Relaxed structures: Pm-3m NbO(100) on P4/mmm TiAlN2(001) [rock salt (100)]

1 cell of NbO(100) on 2 of TiAlN2(001), with [001] along [110]; the film is strained by −1.8% and −1.8% in the plane and +0.8% along its normal. The learned potential PET-MAD placed the film on the substrate, for up to three pairs of terminations. DFT then relaxed up to 6 Å on each side of the interface, with the rest of the substrate held and the rest of the film rigid, and the same atoms of each slab alone.

The interface (6 Al, 12 N, 9 Nb, 9 O and 6 Ti atoms), relaxed in r2SCAN+rVV10:
42
Lattice="2.9234 2.9234 0 -2.9234 2.9234 0 0 0 38.4" pbc="T T F"
N 1.457 1.462 7.569
N 1.457 4.386 7.569
Al 0 0.002 7.655
Al 0 2.926 7.655
Ti -1.462 1.462 9.727
Ti 1.461 1.462 9.727
N -0.001 2.923 9.733
N 2.923 2.923 9.733
Al 0 0 11.811
N -1.462 1.462 11.811
N 1.462 1.462 11.811
Al 0 2.923 11.811
N 0 0 13.903
Ti -1.462 1.462 13.931
Ti 1.462 1.462 13.93
N 0 2.923 13.903
N -1.462 1.462 16.019
N 1.462 1.462 16.021
Al 0 0 16.077
Al 0 2.924 16.077
N 0 0 18.031
N 0 2.923 18.031
Ti -1.462 1.462 18.245
Ti 1.462 1.462 18.255
Nb -2.923 2.923 20.285
Nb -0.001 2.924 20.285
O -1.461 1.461 20.426
O 0 0 22.436
O 0 2.923 22.435
Nb -1.462 4.385 22.414
O -1.461 1.461 24.493
Nb -2.923 2.922 24.541
Nb 0 2.923 24.541
Nb -1.461 4.383 26.593
O 0.001 2.924 26.663
O 2.922 2.924 26.664
O -1.459 1.461 28.678
Nb 0.001 0.001 28.87
Nb 0.009 2.917 28.869
Nb 1.466 1.468 30.778
O 0.002 0.002 30.909
O 0.007 2.928 30.907

The strained slab of Pm-3m NbO(100) alone (9 Nb and 9 O atoms), relaxed in r2SCAN+rVV10:
18
Lattice="2.9234 2.9234 0 -2.9234 2.9234 0 0 0 25.6" pbc="T T F"
O 1.458 4.378 7.178
Nb -0.002 2.915 7.821
Nb -0.004 5.839 7.822
Nb -1.465 4.377 9.754
O -0.003 2.916 9.918
O -0.003 5.839 9.918
O 1.458 4.376 11.957
Nb -0.004 2.916 12.05
Nb -0.002 5.839 12.051
Nb -1.464 4.376 14.09
O -0.003 2.917 14.16
O -0.005 5.84 14.161
O 1.461 4.377 16.175
Nb 0.006 2.91 16.365
Nb -0.002 5.84 16.367
Nb -1.461 4.384 18.274
O 0.003 2.921 18.404
O -0.002 5.841 18.406

The interface (6 Al, 12 N, 9 Nb, 9 O and 6 Ti atoms), relaxed in r2SCAN+rVV10:
42
Lattice="2.9234 2.9234 0 -2.9234 2.9234 0 0 0 38.4" pbc="T T F"
Ti 1.457 1.46 7.621
N -0.005 2.923 7.571
N 2.918 2.923 7.571
Ti 1.457 4.384 7.621
Al 0 0 9.628
N 1.46 1.462 9.628
Al 0 2.924 9.628
N 1.46 4.385 9.628
N 0 0 11.708
Ti -1.462 1.462 11.708
Ti 1.462 1.462 11.708
N 0 2.923 11.708
Al 0 0 13.815
N -1.461 1.462 13.799
N 1.462 1.462 13.799
Al 0 2.923 13.828
N 0.001 0 15.903
Ti -1.461 1.462 15.917
Ti 1.462 1.462 15.917
N 0.001 2.924 15.867
Al 0.001 0 17.928
N -1.461 1.462 18.023
N 1.462 1.462 18.023
Al 0.001 2.924 18.114
O 0.001 0 19.791
Nb -1.46 1.463 20.298
Nb -1.46 4.385 20.299
Nb 0.002 2.924 22.307
O -1.46 1.463 22.494
O -1.46 4.386 22.494
Nb -1.458 1.463 24.585
O -2.92 2.924 24.554
Nb -1.459 4.386 24.584
Nb 0.003 2.923 26.64
O -1.461 1.464 26.711
O 1.465 1.464 26.71
O -2.918 2.924 28.725
Nb -1.458 1.464 28.917
Nb -1.45 4.381 28.916
Nb 0.007 2.931 30.825
O -1.458 1.465 30.956
O -1.453 4.391 30.954
